Relaxed surfaces of Zn4CdHg3PbSn3O16 (P1)

Miller indices refer to the conventional cell with roughly a = 6.5 Å, b = 6.3 Å, c = 9.0 Å, alpha = 90.0°, beta = 88.6°, gamma = 90.0°. A slab's termination, or an adsorbate's site, needn't be the most stable one. Unless it was free, the lattice is the bulk crystal's, which may come from another functional.

A (001) slab (4 Cd, 12 Hg, 64 O, 4 Pb, 12 Sn and 16 Zn atoms), relaxed in r2SCAN with the first 58 atoms held:
112
Lattice="9.0359 0 0 -0.1817 9.0578 0 0 0 32.4817" pbc="T T F"
Zn 8.982 2.377 11.696
Zn 4.373 6.906 11.696
O 5.412 1.293 12.704
O 0.803 5.822 12.704
O 1.209 1.168 12.801
Sn 3.284 1.186 12.795
O 3.48 3.213 12.83
Zn 5.474 3.572 12.834
O 5.636 5.697 12.801
Sn 7.711 5.714 12.795
O 7.907 7.742 12.83
Zn 0.865 8.101 12.834
O 7.828 3.593 12.86
O 3.219 8.122 12.86
Hg 6.775 0.048 13.912
Hg 2.166 4.576 13.912
O 3.206 1.011 14.872
O 5.699 3.584 14.878
O 7.633 5.54 14.872
O 1.09 8.113 14.878
Pb 7.823 3.341 15.048
Pb 3.214 7.869 15.048
Zn 1.073 1.119 15.067
Zn 5.5 5.648 15.067
O 8.065 1.235 15.262
O 0.967 3.28 15.312
O 3.456 5.764 15.262
O 5.394 7.809 15.312
Hg 4.511 2.288 16.241
Hg -0.098 6.817 16.241
O 1.014 1.309 17.217
O 8.06 3.24 17.249
O 5.441 5.838 17.217
O 3.451 7.769 17.249
Zn 7.981 1.087 17.373
Sn 1.101 3.352 17.394
O 3.136 3.566 17.412
Zn 3.373 5.616 17.373
Sn 5.529 7.881 17.394
O 7.563 8.095 17.412
O 5.789 0.927 17.589
O 1.181 5.456 17.589
Hg 2.193 0.002 18.458
Hg 6.62 4.531 18.458
O 1.113 3.472 19.506
O 5.54 8.001 19.506
O 7.857 1.116 19.585
Cd 3.487 3.399 19.632
O 3.249 5.645 19.585
Cd 7.914 7.928 19.632
Sn 5.802 1.082 19.681
Sn 1.193 5.611 19.681
O 3.7 1.082 19.783
O 5.703 3.106 19.841
O 8.127 5.611 19.783
O 1.095 7.635 19.841
Zn 0.065 2.192 20.726
Zn 4.492 6.721 20.726
O 7.298 8.401 7.785
O 8.086 3.318 7.992
Hg 8.626 6.938 7.969
O 3.453 7.715 8.122
O 2.895 3.824 8.281
O 5.431 6.035 8.298
O 0.786 1.438 8.503
Zn 7.769 1.381 8.453
Sn 0.966 3.453 8.512
O 0.986 5.626 8.533
Zn 3.462 5.701 8.506
Sn 5.394 8.026 8.513
O 5.724 1.012 8.617
Hg 2.292 0.085 8.747
Hg 6.699 4.512 9.279
Cd 3.369 3.504 10.536
O 0.985 3.711 10.55
O 7.703 1.322 10.582
O 3.141 5.79 10.579
O 5.53 8.151 10.561
O 3.562 1.222 10.73
Sn 5.63 1.281 10.658
Sn 1.095 5.846 10.69
O 8.004 5.842 10.723
O 0.99 7.853 10.692
Cd 7.868 8.212 10.68
O 5.581 3.317 10.765
O 5.571 1.083 21.746
Zn 5.673 3.46 21.742
O 0.945 5.598 21.74
O 1.371 1.033 21.781
Sn 3.453 0.999 21.814
O 5.77 5.509 21.818
O 3.713 3.045 21.94
O 7.813 3.409 21.91
Sn 7.865 5.567 21.852
O 8.012 7.604 21.87
Zn 0.987 7.895 21.881
O 3.348 7.952 21.867
Hg 2.174 4.265 23.146
Hg 6.619 8.745 23.213
O 3.383 0.867 23.931
Zn 1.025 0.956 23.874
O 7.726 5.369 23.881
O 1.273 8.058 23.889
Pb 3.289 7.564 24.025
Pb 8.021 3.245 24.127
Zn 5.66 5.573 24.066
O 8.096 1.149 24.184
O 3.658 5.495 24.165
O 1.05 2.902 24.413
O 5.34 7.533 24.485
Hg 4.683 2.252 24.556
O 6.015 3.668 24.906

A (001) slab (4 Cd, 12 Hg, 64 O, 4 Pb, 12 Sn and 16 Zn atoms), relaxed in r2SCAN with the first 56 atoms held:
112
Lattice="6.3333 0 0 0.0339 12.9231 0 0 0 31.5056" pbc="T T F"
O 1.625 2.966 11.728
O 1.642 9.428 11.728
O 4.653 0.048 11.825
Sn 3.19 1.52 11.819
O 4.67 6.509 11.825
Sn 3.207 7.981 11.819
O 1.604 0.242 11.854
Zn 6.285 1.417 11.858
O 4.625 3.086 11.883
O 1.621 6.704 11.854
Zn 6.302 7.879 11.858
O 4.642 9.548 11.883
Hg 1.564 4.811 12.936
Hg 1.581 11.273 12.936
O 3.369 1.586 13.896
O 6.12 1.57 13.902
O 3.386 8.048 13.896
O 6.137 8.032 13.902
Pb 4.809 3.259 14.072
Zn 4.8 6.446 14.091
Pb 4.826 9.721 14.072
Zn 4.817 12.908 14.091
O 3.329 4.86 14.336
O 6.146 4.903 14.286
O 3.346 11.322 14.336
O 6.163 11.365 14.286
Hg 1.544 1.626 15.265
Hg 1.561 8.088 15.265
O 4.705 6.272 16.241
O 4.722 12.733 16.241
O 4.715 3.499 16.273
O 4.732 9.96 16.273
Sn 3.183 4.906 16.418
Zn 6.31 4.948 16.397
O 1.608 6.212 16.436
Sn 3.2 11.368 16.418
Zn 6.327 11.409 16.397
O 1.625 12.673 16.436
O 1.623 3.492 16.612
O 1.64 9.953 16.612
Hg 4.799 1.567 17.482
Hg 4.816 8.029 17.482
O 3.089 4.831 18.53
O 3.106 11.292 18.53
O 0.043 4.839 18.609
O 0.06 11.3 18.609
Cd 1.465 0.117 18.656
Sn 1.504 3.392 18.705
Cd 1.482 6.579 18.656
Sn 1.521 9.854 18.705
O 2.974 1.889 18.807
O 2.99 8.351 18.807
O 0.125 1.907 18.865
O 0.142 8.369 18.865
Zn 4.737 4.976 19.75
Zn 4.754 11.437 19.75
O 4.726 3.538 7.188
O 4.743 9.999 7.188
O 1.603 5.957 7.322
O 1.62 12.419 7.322
Zn 6.329 4.747 7.549
O 4.754 6.019 7.497
Zn 6.346 11.209 7.549
O 4.772 12.481 7.497
Sn 3.168 4.746 7.623
Sn 3.185 11.207 7.623
Hg 4.712 1.568 7.704
O 1.581 3.379 7.65
Hg 4.729 8.03 7.704
O 1.598 9.841 7.65
Cd 1.399 6.452 9.567
Cd 1.416 12.914 9.567
Sn 1.439 3.141 9.697
O 3.013 4.65 9.659
O 0.029 4.66 9.687
Sn 1.456 9.603 9.696
O 0.046 11.121 9.687
O 3.03 11.111 9.659
O 0.012 1.703 9.794
O 2.922 1.664 9.757
O 2.939 8.126 9.757
O 0.029 8.164 9.794
Zn 4.696 4.795 10.771
Zn 4.713 11.257 10.77
O 1.905 9.834 20.723
O 4.68 0.246 20.837
Sn 3.201 1.746 20.834
O 1.68 3.23 20.758
Zn 6.135 8.038 20.771
Zn 6.328 1.612 20.868
O 4.737 3.258 20.865
O 4.629 6.68 20.888
Sn 3.22 8.199 20.877
O 1.631 0.431 20.951
O 1.507 7.034 20.955
O 4.791 9.565 21.144
Hg 0.972 11.073 22.021
Hg 1.811 4.97 22.15
O 3.444 1.944 22.889
Zn 4.657 0.205 22.966
Pb 4.922 3.512 23.023
O 3.166 8.06 22.968
O 6.157 1.689 23.052
O 6.21 5.144 23.21
Zn 4.722 6.529 23.15
O 5.994 11.686 23.422
O 3.507 5.05 23.501
Hg 1.253 7.946 23.569
Hg 1.549 0.619 23.651
Pb 4.404 10.057 23.667
O 3.131 12.161 23.713
O 5.66 8.051 23.944

A (001) slab (4 Cd, 12 Hg, 64 O, 4 Pb, 12 Sn and 16 Zn atoms), relaxed in r2SCAN with the first 56 atoms held:
112
Lattice="6.3333 0 0 0.0339 12.9231 0 0 0 31.5056" pbc="T T F"
O 1.625 2.966 11.728
O 1.642 9.428 11.728
O 4.653 0.048 11.825
Sn 3.19 1.52 11.819
O 4.67 6.509 11.825
Sn 3.207 7.981 11.819
O 1.604 0.242 11.854
Zn 6.285 1.417 11.858
O 4.625 3.086 11.883
O 1.621 6.704 11.854
Zn 6.302 7.879 11.858
O 4.642 9.548 11.883
Hg 1.564 4.811 12.936
Hg 1.581 11.273 12.936
O 3.369 1.586 13.896
O 6.12 1.57 13.902
O 3.386 8.048 13.896
O 6.137 8.032 13.902
Pb 4.809 3.259 14.072
Zn 4.8 6.446 14.091
Pb 4.826 9.721 14.072
Zn 4.817 12.908 14.091
O 3.329 4.86 14.336
O 6.146 4.903 14.286
O 3.346 11.322 14.336
O 6.163 11.365 14.286
Hg 1.544 1.626 15.265
Hg 1.561 8.088 15.265
O 4.705 6.272 16.241
O 4.722 12.733 16.241
O 4.715 3.499 16.273
O 4.732 9.96 16.273
Sn 3.183 4.906 16.418
Zn 6.31 4.948 16.397
O 1.608 6.212 16.436
Sn 3.2 11.368 16.418
Zn 6.327 11.409 16.397
O 1.625 12.673 16.436
O 1.623 3.492 16.612
O 1.64 9.953 16.612
Hg 4.799 1.567 17.482
Hg 4.816 8.029 17.482
O 3.089 4.831 18.53
O 3.106 11.292 18.53
O 0.043 4.839 18.609
O 0.06 11.3 18.609
Cd 1.465 0.117 18.656
Sn 1.504 3.392 18.705
Cd 1.482 6.579 18.656
Sn 1.521 9.854 18.705
O 2.974 1.889 18.807
O 2.99 8.351 18.807
O 0.125 1.907 18.865
O 0.142 8.369 18.865
Zn 4.737 4.976 19.75
Zn 4.754 11.437 19.75
O 4.724 3.538 7.186
O 4.741 10 7.186
O 1.601 5.956 7.324
O 1.618 12.418 7.324
O 4.75 6.022 7.509
O 4.767 12.483 7.509
Sn 3.167 4.745 7.627
Zn 6.326 4.747 7.553
Sn 3.184 11.207 7.627
Zn 6.343 11.209 7.553
Hg 4.702 1.57 7.702
O 1.584 3.375 7.653
Hg 4.719 8.032 7.702
O 1.601 9.836 7.653
Cd 1.398 6.451 9.564
Cd 1.415 12.912 9.564
Sn 1.438 3.141 9.697
O 3.013 4.648 9.662
O 0.029 4.658 9.688
Sn 1.455 9.603 9.697
O 0.046 11.12 9.688
O 3.03 11.109 9.662
O 0.009 1.701 9.805
O 2.921 1.662 9.759
O 2.938 8.123 9.759
O 0.026 8.163 9.805
Zn 4.697 4.794 10.769
Zn 4.714 11.255 10.769
O 1.888 9.91 20.721
O 4.656 0.243 20.844
Sn 3.183 1.753 20.842
O 1.686 3.257 20.754
Zn 6.139 8.046 20.757
Zn 6.303 1.571 20.867
O 4.735 3.251 20.867
O 4.622 6.704 20.937
Sn 3.257 8.31 20.9
O 4.841 9.6 20.894
O 1.621 0.443 20.951
O 1.546 7.106 21.007
Hg 0.706 10.865 22.045
Hg 1.852 5.023 22.125
O 3.433 1.925 22.903
Zn 4.58 0.12 22.955
O 6.124 1.569 23.047
Pb 4.922 3.467 23.027
O 3.187 8.37 22.999
Zn 4.822 6.514 23.099
O 6.247 5.06 23.206
O 5.755 11.471 23.45
O 3.555 5.091 23.462
Hg 1.489 0.477 23.602
Hg 1.269 8.088 23.565
O 3.097 12.113 23.826
O 5.664 8.047 23.922
Pb 4.267 10.041 24.323

A (110) slab (3 Cd, 9 Hg, 48 O, 3 Pb, 9 Sn and 12 Zn atoms), relaxed in r2SCAN with the first 30 atoms held:
84
Lattice="9.0359 0 0 0.1188 9.0328 0 0 0 28.0513" pbc="T T F"
Hg 2.193 3.359 11.738
Hg 6.894 7.845 11.785
O 7.745 2.333 12.724
O 5.722 4.428 12.775
Cd 8.096 4.556 12.845
Zn 1.166 6.789 12.811
O 3.52 6.813 12.79
O 1.391 8.832 12.758
Sn 5.71 2.319 12.938
Pb 3.515 9.007 12.998
O 5.575 0.239 13.053
O 3.633 2.176 13.053
O 1.276 4.771 13.134
O 8.207 6.791 13.171
Hg 0.084 1.188 14.026
Zn 4.674 5.675 14.029
O 5.623 2.184 14.984
O 3.638 0.231 15.098
O 3.43 4.556 15.129
O 1.104 6.705 15.093
Zn 5.681 0.039 15.218
Zn 3.554 2.344 15.203
Sn 1.375 4.652 15.16
O 8.308 4.754 15.159
O 5.937 6.804 15.216
Sn 8.012 6.798 15.198
O 7.934 8.879 15.33
O 1.362 2.563 15.358
Hg 6.802 3.452 16.266
Hg 2.466 7.938 16.313
O 8.351 1.85 7.607
Hg 7.007 3.294 7.952
O 3.087 2.379 8.051
O 6.076 8.638 8.06
Hg 4.451 0.913 8.321
Cd 3.223 4.644 8.288
O 1.039 4.21 8.417
Pb 8.198 8.697 8.439
O 1.119 0.146 8.521
Sn 1.151 2.214 8.532
O 5.611 4.597 8.51
O 7.877 6.641 8.475
O 3.768 6.719 8.586
Zn 5.783 6.721 8.554
Zn 0.092 5.534 9.592
O 8.054 0.18 10.488
O 0.895 2.073 10.519
O 7.787 4.368 10.543
O 3.647 4.682 10.592
O 5.571 6.545 10.609
Sn 3.417 6.773 10.608
Sn 5.709 4.487 10.666
O 1.332 6.711 10.683
Zn 1.261 8.974 10.709
Zn 7.902 2.172 10.802
O 5.807 2.456 10.827
O 3.348 8.807 10.789
Zn 5.76 6.913 17.195
O 3.349 2.346 17.311
O 1.289 4.511 17.3
O 8.08 6.921 17.314
Cd 3.661 4.564 17.402
O 5.979 8.925 17.388
Pb 7.965 0.115 17.5
O 1.087 0.305 17.493
O 8.237 2.277 17.505
Sn 1.321 2.4 17.507
O 5.881 4.963 17.636
O 3.847 6.851 17.664
Zn 0.202 5.745 18.563
Hg 4.591 1.291 19.059
O 1.06 2.161 19.504
O 1.44 6.955 19.528
Zn 1.31 0.1 19.58
Zn 8.2 2.685 19.578
Sn 5.944 4.665 19.62
Sn 3.435 6.825 19.624
O 8.245 0.217 19.729
O 7.963 4.71 19.703
O 3.873 4.827 19.716
O 6.155 2.671 19.793
O 3.379 8.814 19.964
Hg 6.977 7.928 20.251
O 5.521 6.582 20.42

A (1-10) slab (3 Cd, 9 Hg, 48 O, 3 Pb, 9 Sn and 12 Zn atoms), relaxed in r2SCAN with the first 30 atoms held:
84
Lattice="9.0335 0 0 -0.1881 9.0577 0 0 0 27.8477" pbc="T T F"
Hg 7.663 4.686 11.604
Hg 3.269 0.207 11.727
O 6.61 1.275 12.615
O 2.274 5.661 12.619
Sn 4.363 5.859 12.63
O 8.542 8.262 12.621
Sn 2.121 3.555 12.737
O 4.48 7.888 12.69
Zn 8.875 1.275 12.781
O 0.04 3.442 12.847
O 4.23 3.719 12.75
Zn 6.496 8.213 12.82
O 1.985 1.511 12.863
O 6.412 5.933 12.926
Zn 5.463 2.486 13.839
Hg 0.882 7.019 13.853
O 4.437 5.903 14.733
O 0.006 1.436 14.825
O 1.952 3.482 14.815
O 6.473 7.892 14.821
Zn 2.119 1.333 14.938
Cd 4.236 8.22 14.897
Pb 8.78 3.541 15.021
O 6.587 3.748 14.983
O 4.328 1.411 15.09
Sn 6.477 5.869 15.057
O 8.557 5.74 15.165
O 2.009 8.348 15.216
Hg 7.698 0.246 16.121
Hg 3.115 4.825 16.243
Hg 3.408 4.692 7.6
O 2.025 6.102 7.582
O 2.618 0.868 7.748
O 8.519 3.95 7.803
O 4.677 3.158 7.877
Sn 2.13 7.992 8.231
Sn 4.546 1.064 8.256
Zn 6.644 3.678 8.299
Zn 8.416 5.907 8.277
O 0.073 7.811 8.277
O 4.207 8.068 8.345
O 6.508 1.306 8.425
O 6.491 5.674 8.462
Hg 0.691 3.247 9.255
Zn 5.442 6.938 9.391
O 4.556 1.354 10.284
O 6.611 3.292 10.32
O 0.047 5.917 10.347
O 1.957 7.892 10.28
Cd 4.419 3.612 10.36
Pb 8.749 8.075 10.432
Sn 6.67 1.269 10.518
O 8.736 1.187 10.638
O 4.165 5.824 10.589
Zn 2.044 5.868 10.608
O 6.546 8.213 10.554
O 2.175 3.686 10.675
Zn 6.434 3.707 17.068
O 6.474 5.824 17.107
O 2.232 1.216 17.165
Sn 4.31 1.429 17.178
O 8.491 3.765 17.182
O 4.487 3.453 17.311
Zn 8.73 5.842 17.254
O 1.758 6.113 17.303
O -0.148 8.008 17.32
Sn 1.944 8.162 17.255
O 4.05 8.342 17.252
O 6.435 1.596 17.397
Zn 5.252 6.994 18.305
Hg 1.093 2.718 18.583
O 4.475 1.407 19.247
Zn 2.26 5.944 19.324
Sn 6.468 1.244 19.419
O 4.199 5.874 19.378
O 8.726 5.999 19.398
O 1.714 7.942 19.351
Pb 8.627 8.149 19.442
O 6.453 8.259 19.406
Cd 4.196 3.702 19.647
O 8.501 1.195 19.654
O 2.029 4.078 19.861
Hg 7.557 4.519 19.998
O 6.308 3.03 20.405
